Relaxed structures from a DFT study of gaseous BFBr; name: bromofluoroboron

They can include metastable forms and fragments. An ion may have rearranged or come apart. Learned potentials proposed many of the starting structures.

The neutral form of BFBr (1 B, 1 Br and 1 F atoms, doublet), relaxed in ωB97X-D3(BJ):
3
pbc="F F F"
B 0.063 0.456 0.29
F -1.16 0.152 0.621
Br 1.097 -0.608 -0.911

The cation of BFBr (1 B, 1 Br and 1 F atoms, charge +1, singlet), relaxed in ωB97X-D3(BJ):
3
pbc="F F F"
B -0.147 0.033 0.085
F -1.197 0.268 0.696
Br 1.344 -0.301 -0.782

The anion of BFBr (1 B, 1 Br and 1 F atoms, charge -1, singlet), relaxed in ωB97X-D3(BJ):
3
pbc="F F F"
B -0.005 0.745 0.484
F -1.146 0.099 0.595
Br 1.151 -0.844 -1.079
